Relaxed point defects in YTaO4 (P2/c)

Each is one defect in a periodic cell, named by the atoms that it adds and removes. Nearby atoms may have rearranged, and its site needn't be the most stable one. Unless it was free, the lattice is the bulk crystal's, which may come from another functional.

Mo in place of one Ta atom (MoO96Ta23Y24, atomic moments summing to 0.9 μB), loosely relaxed in r2SCAN:
144
Lattice="-6.3083 0 10.5438 -4.5188 10.9189 -5.2707 -4.5188 -10.9189 -5.2707" pbc="T T T"
O -7.955 3.082 -7.981
O -7.96 -2.385 -7.943
O -8.108 0.462 -7.39
Ta -6.926 -3.794 -6.587
Y -9.481 -1.269 -6.591
Ta -6.914 1.668 -6.591
O -5.739 -5.002 -5.788
O -10.857 0.459 -5.79
O -5.744 0.452 -5.785
O -5.743 5.911 -5.808
O -8.258 -3.072 -5.307
O -8.261 2.398 -5.321
O -5.896 -7.841 -5.236
O -5.894 -2.384 -5.228
O -5.89 3.076 -5.228
O -5.892 8.534 -5.235
O -8.41 5.011 -4.751
O -8.411 -0.448 -4.748
Y -4.657 -9.634 -3.959
Ta -7.224 -7.123 -3.954
Y -9.783 -4.179 -3.952
Ta -7.23 -1.66 -3.952
Y -9.783 1.286 -3.952
Y -4.67 1.278 -3.951
Ta -7.228 3.795 -3.955
Y -4.665 6.736 -3.956
Y -4.678 -4.173 -3.944
O -6.043 -5.906 -3.155
O -6.043 -0.452 -3.153
O -11.155 -0.448 -3.155
O -6.043 5.009 -3.16
O -6.04 10.469 -3.157
O -8.559 -2.382 -2.67
O -3.443 -2.382 -2.672
O -8.56 3.079 -2.674
O -3.443 3.075 -2.673
O -6.188 -8.527 -2.598
O -11.308 -3.072 -2.597
O -6.192 -3.069 -2.594
O -11.306 2.399 -2.583
O -6.195 2.389 -2.597
O -6.19 7.847 -2.6
O -8.708 -5.003 -2.112
O -3.594 -4.998 -2.111
O -8.709 0.458 -2.114
O -3.593 0.454 -2.114
O -8.709 5.916 -2.112
O -3.591 5.913 -2.115
Ta -7.52 -9.248 -1.319
Y -4.963 -6.734 -1.321
Ta -7.527 -3.79 -1.313
Ta -2.413 -3.784 -1.312
Y -10.086 -1.269 -1.313
Y -4.969 -1.272 -1.314
Ta -12.653 1.668 -1.312
Ta -7.528 1.671 -1.314
Ta -2.41 1.666 -1.315
Y -10.085 4.186 -1.312
Y -4.967 4.184 -1.319
Ta -7.521 7.129 -1.32
O -11.456 -5.005 -0.518
O -6.339 -5.002 -0.521
O -11.459 0.463 -0.514
O -6.343 0.459 -0.519
O -1.226 0.454 -0.523
O -6.339 5.917 -0.521
O -8.852 -8.53 -0.037
O -6.489 -7.839 0.04
O -8.858 -3.072 -0.033
O -3.743 -3.068 -0.033
O -11.606 -2.385 0.039
O -6.492 -2.381 0.04
O -8.86 2.391 -0.036
O -3.743 2.389 -0.037
O -6.492 3.079 0.039
O -8.855 7.85 -0.039
O -6.488 8.538 0.037
O -11.611 3.083 0.077
O -9.005 -5.91 0.527
O -14.12 -0.455 0.521
O -9.008 -0.451 0.524
O -3.891 -0.449 0.522
O -9.005 5.012 0.521
O -3.89 5.009 0.521
Ta -7.82 -7.124 1.321
Y -10.382 -4.183 1.323
Y -5.264 -4.177 1.319
Ta -12.937 -1.664 1.32
Ta -7.824 -1.66 1.319
Ta -2.704 -1.66 1.318
Y -10.391 1.286 1.326
Y -5.264 1.282 1.319
Mo -12.937 3.812 1.32
Ta -7.824 3.796 1.32
Y -10.369 6.747 1.311
Ta -7.817 9.259 1.319
O -11.753 -5.914 2.118
O -6.639 -5.907 2.118
O -11.754 -0.455 2.119
O -6.638 -0.449 2.116
O -11.729 4.975 2.079
O -6.639 5.009 2.117
O -9.158 -7.843 2.595
O -9.156 -2.385 2.602
O -4.036 -2.381 2.598
O -9.151 3.078 2.603
O -4.037 3.079 2.598
O -9.154 8.535 2.595
O -11.903 -3.075 2.678
O -6.785 -3.068 2.672
O -11.891 2.381 2.694
O -6.786 2.389 2.674
O -9.305 -10.467 3.152
O -9.305 -5.008 3.175
O -9.304 0.453 3.161
O -4.186 0.458 3.156
O -9.309 5.916 3.156
Ta -8.116 -3.784 3.95
Y -10.678 -6.749 3.955
Y -10.682 -1.275 3.954
Y -5.56 -1.271 3.951
Ta -8.12 1.666 3.953
Y -10.678 4.17 3.956
Y -5.562 4.184 3.956
Ta -8.122 7.125 3.954
Y -10.674 9.644 3.956
O -6.935 -4.998 4.749
O -6.936 0.454 4.751
O -9.465 -8.538 5.217
O -9.45 -3.085 5.241
O -9.451 2.383 5.237
O -9.453 7.843 5.234
O -7.086 -2.381 5.309
O -7.086 3.075 5.31
O -9.627 -5.945 5.832
O -9.603 -0.456 5.793
O -4.485 -0.452 5.791
O -9.602 5.004 5.792
Ta -8.418 -1.664 6.591
Y -5.859 1.278 6.588
Ta -8.418 3.794 6.59
O -7.233 -0.456 7.388
O -7.387 -3.085 7.941
O -7.386 2.383 7.944

Sn in place of one Ta atom (O48SnTa11Y12, charge +1), loosely relaxed in r2SCAN:
72
Lattice="5.7118 -5.4594 -5.2723 5.7118 5.4594 -5.2723 3.9223 0 10.5422" pbc="T T T"
O 9.898 -0.451 -8.438
Y 11.011 -1.223 -6.594
Ta 8.371 1.664 -6.607
O 9.646 0.534 -5.84
O 7.291 -3.037 -5.31
O 7.046 2.409 -5.331
O 6.873 -0.354 -4.826
O 12.168 -0.389 -4.803
O 9.832 -1.843 -4.618
Y 10.723 1.326 -3.996
Ta 8.091 3.804 -3.961
Y 5.509 -4.207 -3.943
Y 5.557 1.276 -3.95
Sn 7.866 -1.673 -3.814
O 9.706 -0.768 -3.527
O 4.102 -0.393 -3.074
O 9.123 2.297 -2.661
O 6.772 3.036 -2.68
O 3.966 -3.08 -2.63
O 6.563 -2.487 -2.592
O 9.019 -3.052 -2.542
O 4.021 2.468 -2.468
O 6.743 0.346 -2.189
O 6.639 -5.066 -2.15
O 11.732 0.454 -2.123
Ta 2.618 1.566 -1.417
Ta 7.757 -3.841 -1.276
Y 10.424 -1.345 -1.275
Y 5.214 -1.237 -1.265
Ta 7.811 1.65 -1.337
O 9.04 0.407 -0.641
O 14.115 0.44 -0.537
O 3.912 0.651 -0.44
O 6.463 2.382 -0.065
O 6.459 -3.043 -0.021
O 3.693 -2.324 0.008
O 11.617 2.39 -0.049
O 8.852 3.021 0.028
O 8.839 -2.41 0.067
O 11.461 -0.461 0.521
O 1.234 -0.423 0.485
O 6.34 -0.42 0.527
Ta 12.625 -1.673 1.342
Ta 7.516 -1.649 1.324
Y 10.082 1.277 1.285
Ta 7.521 3.777 1.3
Y 4.971 1.311 1.419
O 3.591 -0.486 2.125
O 8.705 -0.428 2.096
O 8.704 4.975 2.103
O 11.26 -2.464 2.558
O 6.178 -2.381 2.589
O 6.194 3.053 2.592
O 11.265 3.062 2.566
O 8.541 -3.067 2.677
O 8.557 2.368 2.692
O 11.165 0.425 3.101
O 6.042 0.436 3.18
Ta 7.216 -3.805 3.945
Y 9.772 -1.246 3.928
Y 4.676 -1.299 3.963
Ta 7.232 1.649 3.965
Y 9.747 4.132 3.953
O 3.298 0.435 4.726
O 8.39 0.432 4.772
O 5.87 2.398 5.21
O 8.292 -2.387 5.337
O 8.238 3.037 5.359
O 5.736 -0.462 5.782
Ta 6.925 -1.667 6.595
Y 4.32 1.26 6.55
O 5.397 0.353 8.367

Sn in place of one Ta atom (O48SnTa11Y12, atomic moments summing to 0.8 μB), relaxed in r2SCAN:
72
Lattice="5.7118 -5.4594 -5.2723 5.7118 5.4594 -5.2723 3.9223 0 10.5422" pbc="T T T"
O 9.897 -0.454 -8.412
Y 10.979 -1.297 -6.586
Ta 8.404 1.649 -6.571
O 9.577 0.427 -5.763
O 7.066 -3.069 -5.333
O 9.495 -2.427 -5.261
O 7.067 2.41 -5.325
O 6.909 -0.363 -4.828
O 12.042 -0.463 -4.743
Sn 8.122 -1.694 -3.951
Y 5.545 1.281 -3.971
Ta 8.118 3.797 -3.952
Y 5.569 -4.177 -3.932
Y 10.686 1.281 -3.932
O 4.19 -0.464 -3.162
O 9.333 -0.365 -3.08
O 6.787 3.053 -2.688
O 4.01 -3.087 -2.574
O 9.165 -3.072 -2.576
O 6.735 -2.426 -2.65
O 4.033 2.379 -2.611
O 9.165 2.414 -2.578
O 6.635 -5.026 -2.095
O 6.653 0.428 -2.143
O 11.771 0.451 -2.102
Ta 7.81 -3.79 -1.316
Y 5.255 -1.296 -1.318
Y 10.389 -1.288 -1.303
Ta 7.828 1.65 -1.334
Ta 2.71 1.67 -1.319
O 3.883 0.433 -0.536
O 9.004 0.446 -0.513
O 14.125 0.458 -0.509
O 6.508 2.373 -0.06
O 6.486 -3.079 -0.027
O 8.849 -2.386 0.05
O 11.601 2.392 -0.037
O 8.861 3.068 0.043
O 3.733 -2.406 0.055
O 6.336 -0.452 0.505
O 1.22 -0.447 0.531
O 11.457 -0.443 0.533
Ta 7.512 -1.662 1.318
Ta 12.641 -1.662 1.318
Y 4.951 1.283 1.3
Y 10.075 1.288 1.318
Ta 7.529 3.792 1.318
O 3.588 -0.446 2.107
O 8.699 -0.446 2.105
O 8.706 5.009 2.113
O 6.189 -2.379 2.604
O 11.302 -2.39 2.583
O 6.189 3.073 2.587
O 11.29 3.066 2.593
O 8.553 -3.07 2.679
O 8.552 2.389 2.672
O 6.03 0.455 3.146
O 11.149 0.444 3.152
Y 9.768 -1.29 3.938
Ta 7.21 1.668 3.943
Ta 7.232 -3.79 3.965
Y 4.662 -1.268 3.954
Y 9.782 4.193 3.955
O 3.295 0.455 4.749
O 8.385 0.452 4.739
O 5.888 2.388 5.23
O 8.254 -2.386 5.323
O 8.252 3.082 5.303
O 5.739 -0.449 5.796
Ta 6.912 -1.667 6.592
Y 4.365 1.283 6.59
O 5.433 0.455 8.433

Sn in place of one Ta atom (O96SnTa23Y24, charge -1), relaxed in r2SCAN:
144
Lattice="-6.3083 0 10.5438 -4.5188 10.9189 -5.2707 -4.5188 -10.9189 -5.2707" pbc="T T T"
O -7.965 -2.384 -7.946
O -7.994 3.035 -7.902
O -8.11 0.433 -7.374
Ta -6.934 -3.79 -6.591
Y -9.485 -1.278 -6.586
Ta -6.937 1.673 -6.589
O -5.773 -5.011 -5.798
O -10.861 0.449 -5.791
O -5.74 0.454 -5.788
O -5.75 5.921 -5.751
O -8.264 -3.075 -5.307
O -8.263 2.377 -5.285
O -5.906 -7.844 -5.235
O -5.899 -2.382 -5.242
O -5.899 3.075 -5.221
O -5.889 8.539 -5.229
O -8.412 -0.462 -4.743
O -8.412 5 -4.743
Ta -7.23 -7.129 -3.953
Y -9.783 -4.184 -3.952
Y -4.648 -4.212 -3.973
Ta -7.22 -1.67 -3.952
Y -9.783 1.271 -3.952
Y -4.668 1.279 -3.956
Y -4.647 -9.629 -3.942
Ta -7.228 3.792 -3.944
Y -4.667 6.738 -3.946
O -11.154 -0.462 -3.16
O -6.04 -0.456 -3.153
O -6.042 10.463 -3.153
O -6.059 -5.917 -3.147
O -6.046 5.004 -3.143
O -8.557 -2.387 -2.673
O -3.44 -2.389 -2.678
O -8.556 3.068 -2.661
O -3.444 3.078 -2.671
O -6.205 -8.543 -2.604
O -11.301 -3.075 -2.597
O -6.193 -3.075 -2.598
O -11.303 2.378 -2.618
O -6.188 2.382 -2.592
O -6.193 7.845 -2.594
O -8.707 -5.006 -2.116
O -3.596 -5.008 -2.105
O -8.704 0.449 -2.113
O -3.593 0.453 -2.112
O -8.706 5.914 -2.117
O -3.602 5.915 -2.112
Ta -7.527 -9.259 -1.32
Y -4.957 -6.747 -1.323
Ta -7.519 -3.795 -1.319
Ta -2.397 -3.806 -1.323
Y -10.08 -1.278 -1.317
Y -4.958 -1.285 -1.32
Ta -12.629 1.672 -1.315
Ta -7.52 1.66 -1.314
Ta -2.405 1.666 -1.317
Y -10.09 4.172 -1.31
Y -4.966 4.179 -1.315
Ta -7.528 7.123 -1.314
O -11.445 -5.004 -0.522
O -6.341 -5.004 -0.516
O -11.456 0.433 -0.53
O -6.336 0.445 -0.519
O -1.226 0.456 -0.516
O -6.34 5.913 -0.518
O -8.859 -8.538 -0.042
O -6.492 -7.851 0.028
O -8.854 -3.074 -0.04
O -3.733 -3.08 -0.041
O -11.601 -2.384 0.042
O -6.487 -2.387 0.039
O -8.842 2.375 -0.029
O -3.747 2.379 -0.039
O -11.571 3.035 -0.001
O -6.482 3.068 0.04
O -8.854 7.843 -0.035
O -6.49 8.532 0.04
O -9.001 -5.915 0.51
O -14.121 -0.457 0.526
O -9.004 -0.456 0.52
O -3.89 -0.459 0.521
O -8.988 5.002 0.514
O -3.898 5.002 0.522
Ta -7.819 -7.127 1.311
Y -10.379 -4.18 1.313
Y -5.264 -4.186 1.319
Ta -12.937 -1.666 1.32
Ta -7.826 -1.668 1.319
Ta -2.702 -1.668 1.318
Y -10.4 1.29 1.309
Y -5.264 1.271 1.319
Sn -12.937 3.815 1.32
Ta -7.817 3.79 1.319
Y -10.399 6.707 1.34
Ta -7.827 9.249 1.319
O -11.755 -5.907 2.111
O -6.635 -5.918 2.11
O -11.752 -0.456 2.114
O -6.638 -0.459 2.116
O -6.63 5.002 2.115
O -11.688 5.079 2.181
O -9.148 -7.844 2.588
O -9.158 -2.379 2.596
O -4.041 -2.387 2.599
O -9.141 3.075 2.602
O -4.047 3.068 2.598
O -9.148 8.537 2.609
O -11.905 -3.073 2.674
O -6.795 -3.08 2.678
O -11.889 2.375 2.699
O -6.781 2.379 2.676
O -9.297 -4.998 3.118
O -9.307 -10.465 3.155
O -4.191 0.445 3.156
O -9.302 0.456 3.153
O -9.274 5.908 3.166
Y -10.693 4.193 3.941
Y -10.663 -6.725 3.969
Ta -8.132 -3.806 3.961
Y -10.677 -1.265 3.957
Y -5.569 -1.285 3.958
Ta -8.123 1.666 3.955
Y -5.562 4.179 3.953
Ta -8.113 7.129 3.958
Y -10.678 9.653 3.954
O -6.932 -5.009 4.742
O -6.935 0.454 4.75
O -9.466 -8.544 5.212
O -9.458 -3.042 5.221
O -9.446 2.38 5.242
O -9.45 7.845 5.238
O -7.088 -2.389 5.315
O -7.084 3.079 5.308
O -9.668 -5.84 5.73
O -4.488 -0.456 5.79
O -9.599 -0.443 5.797
O -9.6 5.012 5.8
Ta -8.418 -1.662 6.591
Y -5.86 1.279 6.594
Ta -8.418 3.798 6.59
O -7.236 -0.443 7.384
O -7.39 2.38 7.94
O -7.379 -3.041 7.961

Co in place of one Y atom (CoO48Ta12Y11, atomic moments summing to 3.9 μB), relaxed in r2SCAN:
72
Lattice="5.7118 -5.4594 -5.2723 5.7118 5.4594 -5.2723 3.9223 0 10.5422" pbc="T T T"
O 9.93 -0.508 -8.457
Y 10.935 -1.311 -6.571
Ta 8.461 1.668 -6.643
O 9.635 0.447 -5.834
O 7.12 2.376 -5.331
O 7.083 -3.073 -5.231
O 9.469 -2.407 -5.227
O 12.073 -0.451 -4.81
O 6.931 -0.435 -4.73
Co 5.576 -4.787 -3.972
Y 10.696 1.249 -3.957
Y 5.56 1.308 -3.956
Ta 8.168 3.743 -3.953
Ta 8.092 -1.672 -3.942
O 9.348 -0.468 -3.199
O 4.19 -0.425 -3.187
O 4.036 -3.044 -2.661
O 9.184 -3.11 -2.607
O 4.005 2.382 -2.581
O 9.144 2.369 -2.629
O 6.801 3.125 -2.648
O 6.959 -2.153 -2.455
O 6.52 -4.816 -2.352
O 11.815 0.444 -2.091
O 6.584 0.528 -2.096
Ta 7.8 -3.759 -1.356
Y 5.244 -1.265 -1.344
Y 10.364 -1.271 -1.34
Ta 2.659 1.668 -1.269
Ta 7.811 1.683 -1.31
O 3.844 0.429 -0.506
O 9.002 0.462 -0.538
O 14.241 0.649 -0.296
O 6.508 -3.128 -0.006
O 3.781 -2.42 0.035
O 8.852 -2.392 0.004
O 6.491 2.376 -0.009
O 11.573 2.35 -0.039
O 8.846 3.097 0.028
O 1.203 -0.516 0.533
O 6.328 -0.486 0.525
O 11.463 -0.468 0.513
Ta 7.524 -1.692 1.314
Ta 12.595 -1.712 1.314
Y 4.954 1.267 1.307
Y 10.089 1.268 1.322
Ta 7.522 3.804 1.314
O 3.584 -0.468 2.117
O 8.718 -0.483 2.102
O 8.682 5.011 2.166
O 8.541 -3.121 2.639
O 6.195 -2.394 2.626
O 11.269 -2.417 2.603
O 8.552 2.38 2.639
O 11.278 3.047 2.576
O 6.197 3.096 2.601
O 11.203 0.427 3.132
O 6.04 0.463 3.168
Ta 7.231 1.684 3.94
Y 9.823 4.142 3.919
Ta 7.241 -3.755 3.982
Y 4.682 -1.27 3.972
Y 9.797 -1.266 3.969
O 3.23 0.444 4.72
O 8.46 0.53 4.723
O 8.084 -2.149 5.087
O 5.905 2.369 5.262
O 8.245 3.129 5.276
O 5.696 -0.466 5.83
Ta 6.953 -1.67 6.574
Y 4.348 1.25 6.586
O 5.409 0.447 8.462

Co in place of one Y atom (CoO48Ta12Y11, charge +2, atomic moments summing to 3.7 μB), loosely relaxed in r2SCAN:
72
Lattice="5.7118 -5.4594 -5.2723 5.7118 5.4594 -5.2723 3.9223 0 10.5422" pbc="T T T"
O 10.021 -0.465 -8.514
Ta 8.468 1.666 -6.647
Y 10.921 -1.349 -6.541
O 9.652 0.435 -5.865
O 7.128 2.414 -5.342
O 7.076 -3.159 -5.155
O 9.42 -2.407 -5.227
O 6.931 -0.442 -4.752
O 12.078 -0.448 -4.833
Co 5.609 -4.872 -4.006
Y 10.704 1.225 -3.976
Y 5.554 1.309 -3.957
Ta 8.079 -1.658 -3.925
Ta 8.218 3.69 -3.923
O 9.343 -0.459 -3.199
O 4.17 -0.394 -3.177
O 6.799 3.134 -2.659
O 9.199 -3.087 -2.585
O 4.038 -3.018 -2.645
O 4.002 2.445 -2.562
O 9.143 2.378 -2.629
O 6.492 -4.783 -2.475
O 6.944 -2.165 -2.448
O 11.842 0.44 -2.086
O 6.587 0.525 -2.105
Y 10.368 -1.255 -1.353
Ta 7.835 -3.718 -1.337
Y 5.235 -1.256 -1.348
Ta 2.643 1.66 -1.257
Ta 7.803 1.676 -1.299
O 3.818 0.419 -0.496
O 9.003 0.461 -0.542
O 14.313 0.654 -0.236
O 11.563 2.375 -0.06
O 6.518 -3.137 -0.007
O 8.845 -2.399 -0.014
O 6.469 2.377 -0.018
O 8.835 3.092 0.033
O 3.809 -2.449 0.063
O 1.155 -0.518 0.542
O 6.313 -0.49 0.536
O 11.506 -0.444 0.513
Ta 7.519 -1.682 1.309
Ta 12.563 -1.746 1.298
Y 4.952 1.272 1.315
Y 10.088 1.277 1.315
Ta 7.516 3.805 1.313
O 8.72 -0.481 2.085
O 3.544 -0.447 2.12
O 8.667 5.018 2.176
O 8.542 -3.113 2.65
O 6.208 -2.396 2.647
O 11.254 -2.433 2.607
O 8.557 2.382 2.647
O 11.288 3.03 2.555
O 6.198 3.095 2.6
O 11.236 0.412 3.111
O 6.027 0.468 3.177
Ta 7.228 1.682 3.933
Y 9.823 4.096 3.871
Ta 7.212 -3.711 3.962
Y 4.677 -1.26 3.994
Y 9.78 -1.248 3.953
O 3.208 0.438 4.716
O 8.453 0.528 4.72
O 8.113 -2.183 5.112
O 5.913 2.39 5.285
O 8.25 3.136 5.292
O 5.696 -0.458 5.836
Ta 6.962 -1.656 6.574
Y 4.34 1.233 6.603
O 5.388 0.434 8.488

Co in place of one Y atom (CoO48Ta12Y11, charge +4), loosely relaxed in r2SCAN:
72
Lattice="5.7118 -5.4594 -5.2723 5.7118 5.4594 -5.2723 3.9223 0 10.5422" pbc="T T T"
O 10.058 -0.629 -8.492
Y 11.018 -1.269 -6.564
Ta 8.496 1.67 -6.623
O 9.592 0.398 -5.825
O 8.881 -2.535 -5.348
O 7.109 2.449 -5.327
O 6.944 -0.492 -4.841
O 12.09 -0.415 -4.799
O 6.006 -3.183 -4.533
Y 5.631 1.242 -4.053
Y 10.686 1.319 -3.994
Ta 8.094 3.814 -3.968
Co 5.317 -4.677 -3.808
Ta 8.1 -1.544 -3.844
O 9.402 -0.435 -3.211
O 4.226 -0.522 -3.128
O 4.006 -3.427 -2.913
O 4.133 2.277 -2.701
O 9.131 2.443 -2.663
O 9.151 -3.055 -2.611
O 6.811 3.148 -2.638
O 6.876 -2.2 -2.523
O 6.393 -4.782 -2.242
O 11.754 0.393 -2.152
O 6.712 0.48 -2.194
Ta 2.9 1.566 -1.466
Ta 7.793 -3.782 -1.357
Y 10.374 -1.301 -1.322
Ta 7.81 1.724 -1.339
Y 5.331 -1.234 -1.248
O 9.061 0.516 -0.615
O 3.965 0.41 -0.505
O 14.077 0.547 -0.233
O 6.433 2.431 -0.065
O 6.507 -3.043 -0.035
O 3.746 -2.385 -0.048
O 8.857 -2.426 0.026
O 8.879 3.095 0.067
O 6.387 -0.413 0.537
O 11.48 -0.446 0.505
O 1.044 -0.368 0.695
Ta 12.595 -1.729 1.233
Y 10.075 1.309 1.226
Ta 7.523 -1.676 1.301
Ta 7.53 3.832 1.327
Y 4.992 1.254 1.378
O 8.737 -0.4 2
O 3.568 -0.426 2.084
O 8.593 5.109 2.256
O 6.215 -2.447 2.572
O 11.394 -2.383 2.623
O 6.218 3.055 2.574
O 8.618 2.403 2.664
O 11.446 3.215 2.698
O 8.624 -2.999 2.757
O 11.159 0.559 3.091
O 6.041 0.445 3.185
Y 9.865 -1.111 3.743
Ta 7.275 -3.926 3.836
Y 4.675 -1.252 3.913
Ta 7.28 1.666 3.919
Y 9.781 4.229 4.016
O 3.217 0.426 4.716
O 8.366 0.357 4.733
O 6.245 -2.984 5.186
O 5.918 2.374 5.243
O 8.263 3.037 5.25
O 8.946 -2.419 5.506
O 5.7 -0.497 5.869
Ta 6.923 -1.688 6.622
Y 4.333 1.25 6.57
O 5.346 0.552 8.547

Co in place of one Y atom (CoO48Ta12Y11, charge -2, atomic moments summing to 2 μB), loosely relaxed in r2SCAN:
72
Lattice="5.7118 -5.4594 -5.2723 5.7118 5.4594 -5.2723 3.9223 0 10.5422" pbc="T T T"
O 9.775 -0.453 -8.367
Y 10.961 -1.242 -6.613
Ta 8.435 1.679 -6.62
O 9.607 0.466 -5.8
O 7.111 -3.007 -5.308
O 7.107 2.378 -5.313
O 9.501 -2.398 -5.231
O 12.05 -0.454 -4.76
O 6.915 -0.444 -4.711
Co 5.561 -4.799 -3.956
Ta 8.092 -1.703 -3.956
Y 5.56 1.304 -3.957
Ta 8.157 3.79 -3.965
Y 10.684 1.268 -3.942
O 9.317 -0.47 -3.198
O 4.211 -0.445 -3.206
O 6.791 3.113 -2.684
O 9.177 -3.119 -2.637
O 4.012 -3.006 -2.605
O 4.017 2.379 -2.599
O 9.163 2.372 -2.587
O 6.936 -2.214 -2.484
O 6.619 -4.977 -2.143
O 6.592 0.52 -2.099
O 11.744 0.457 -2.102
Ta 7.791 -3.795 -1.356
Y 5.253 -1.281 -1.344
Y 10.352 -1.276 -1.345
Ta 2.687 1.679 -1.294
Ta 7.82 1.684 -1.318
O 3.897 0.453 -0.539
O 8.983 0.455 -0.527
O 14.139 0.485 -0.5
O 6.501 -3.111 -0.002
O 3.774 -2.404 0.041
O 8.868 -2.378 0.034
O 11.582 2.338 -0.004
O 6.504 2.394 -0.022
O 8.859 3.086 0.033
O 1.349 -0.453 0.455
O 6.338 -0.471 0.512
O 11.396 -0.476 0.514
Ta 7.523 -1.69 1.315
Ta 12.6 -1.669 1.322
Y 4.962 1.27 1.298
Y 10.082 1.27 1.331
Ta 7.523 3.8 1.315
O 3.651 -0.478 2.114
O 8.707 -0.471 2.117
O 8.708 5.006 2.118
O 8.544 -3.109 2.63
O 6.176 -2.38 2.593
O 11.272 -2.405 2.589
O 6.187 3.084 2.595
O 11.256 3.061 2.588
O 8.542 2.397 2.651
O 6.06 0.456 3.157
O 11.148 0.454 3.167
Ta 7.224 1.685 3.946
Ta 7.255 -3.795 3.984
Y 4.696 -1.276 3.973
Y 9.794 -1.28 3.972
Y 9.798 4.218 3.97
O 3.3 0.457 4.732
O 8.453 0.522 4.726
O 8.107 -2.21 5.108
O 5.883 2.37 5.218
O 8.253 3.115 5.312
O 5.73 -0.47 5.828
Ta 6.954 -1.703 6.585
Y 4.36 1.267 6.571
O 5.436 0.465 8.429

Co in place of one Y atom (CoO48Ta12Y11, charge -1, atomic moments summing to 2.9 μB), loosely relaxed in r2SCAN:
72
Lattice="5.7118 -5.4594 -5.2723 5.7118 5.4594 -5.2723 3.9223 0 10.5422" pbc="T T T"
O 9.89 -0.473 -8.437
Y 10.952 -1.268 -6.594
Ta 8.453 1.682 -6.632
O 9.622 0.463 -5.816
O 7.11 2.38 -5.319
O 7.079 -3.063 -5.249
O 9.468 -2.393 -5.236
O 12.06 -0.455 -4.78
O 6.923 -0.444 -4.723
Co 5.568 -4.687 -3.961
Y 5.559 1.306 -3.957
Ta 8.145 3.777 -3.963
Ta 8.09 -1.686 -3.94
Y 10.689 1.262 -3.944
O 9.33 -0.472 -3.19
O 4.197 -0.44 -3.192
O 4.038 -3.048 -2.652
O 6.796 3.116 -2.663
O 9.169 -3.126 -2.627
O 4.015 2.386 -2.589
O 9.146 2.369 -2.616
O 6.939 -2.188 -2.467
O 6.581 -4.921 -2.229
O 11.776 0.448 -2.099
O 6.59 0.521 -2.1
Ta 7.787 -3.793 -1.354
Y 5.248 -1.268 -1.342
Y 10.358 -1.277 -1.334
Ta 2.666 1.684 -1.28
Ta 7.816 1.681 -1.315
O 3.865 0.45 -0.521
O 8.995 0.459 -0.533
O 14.179 0.534 -0.422
O 6.504 -3.125 0.002
O 3.762 -2.396 0.023
O 8.861 -2.387 0.022
O 11.59 2.332 -0.014
O 6.495 2.383 -0.017
O 8.852 3.089 0.027
O 1.243 -0.476 0.515
O 6.334 -0.479 0.516
O 11.429 -0.479 0.52
Ta 7.522 -1.694 1.314
Ta 12.617 -1.679 1.323
Y 4.958 1.268 1.304
Y 10.085 1.267 1.325
Ta 7.522 3.797 1.314
O 3.62 -0.479 2.108
O 8.712 -0.48 2.112
O 8.697 5.005 2.134
O 8.542 -3.123 2.628
O 6.183 -2.387 2.606
O 11.285 -2.393 2.611
O 8.548 2.383 2.645
O 6.192 3.09 2.602
O 11.283 3.063 2.59
O 11.181 0.447 3.148
O 6.048 0.461 3.162
Ta 7.228 1.682 3.944
Y 9.805 4.189 3.945
Ta 7.259 -3.793 3.983
Y 4.689 -1.279 3.964
Y 9.794 -1.271 3.969
O 3.268 0.447 4.728
O 8.453 0.52 4.727
O 8.105 -2.19 5.098
O 5.904 2.371 5.25
O 8.253 3.116 5.292
O 5.714 -0.473 5.82
Ta 6.954 -1.686 6.57
Y 4.356 1.263 6.573
O 5.422 0.465 8.444

Co in place of one Y atom (CoO48Ta12Y11, charge +1, atomic moments summing to 4.8 μB), loosely relaxed in r2SCAN:
72
Lattice="5.7118 -5.4594 -5.2723 5.7118 5.4594 -5.2723 3.9223 0 10.5422" pbc="T T T"
O 10.012 -0.475 -8.524
Y 10.923 -1.316 -6.574
Ta 8.461 1.67 -6.644
O 9.641 0.442 -5.858
O 9.408 -2.389 -5.253
O 7.132 2.38 -5.322
O 7.081 -3.234 -5.094
O 6.911 -0.48 -4.756
O 12.066 -0.454 -4.827
Co 5.68 -4.833 -4.047
Y 10.709 1.229 -3.969
Y 5.546 1.305 -3.959
Ta 8.081 -1.67 -3.92
Ta 8.22 3.681 -3.921
O 9.339 -0.464 -3.197
O 4.175 -0.4 -3.187
O 9.197 -3.101 -2.599
O 4.031 -2.998 -2.63
O 4.009 2.418 -2.572
O 9.144 2.363 -2.627
O 6.804 3.127 -2.648
O 6.538 -4.785 -2.396
O 6.961 -2.147 -2.424
O 11.823 0.446 -2.09
O 6.583 0.525 -2.112
Y 5.235 -1.259 -1.352
Ta 7.822 -3.74 -1.343
Y 10.363 -1.259 -1.338
Ta 2.64 1.663 -1.251
Ta 7.794 1.674 -1.3
O 3.829 0.424 -0.506
O 8.998 0.464 -0.542
O 14.277 0.656 -0.33
O 6.525 -3.137 0.01
O 8.862 -2.39 0.007
O 6.468 2.374 -0.014
O 11.572 2.364 -0.047
O 8.833 3.093 0.025
O 3.81 -2.443 0.06
O 1.172 -0.558 0.531
O 6.313 -0.484 0.523
O 11.479 -0.46 0.526
Ta 7.514 -1.685 1.305
Ta 12.596 -1.717 1.318
Y 4.952 1.266 1.313
Y 10.085 1.279 1.315
Ta 7.511 3.803 1.308
O 3.563 -0.464 2.113
O 8.702 -0.46 2.086
O 8.665 5.023 2.149
O 8.546 -3.092 2.643
O 6.195 -2.389 2.629
O 11.277 -2.407 2.641
O 8.551 2.394 2.645
O 11.272 3.038 2.565
O 6.193 3.097 2.604
O 11.218 0.425 3.116
O 6.025 0.472 3.177
Y 9.757 -1.238 3.932
Ta 7.22 1.692 3.938
Y 9.798 4.12 3.868
Ta 7.234 -3.734 3.971
Y 4.688 -1.264 3.993
O 3.234 0.443 4.72
O 8.451 0.536 4.714
O 8.105 -2.167 5.108
O 5.918 2.383 5.29
O 8.25 3.135 5.284
O 5.695 -0.461 5.841
Ta 6.959 -1.665 6.577
Y 4.342 1.253 6.594
O 5.385 0.447 8.482
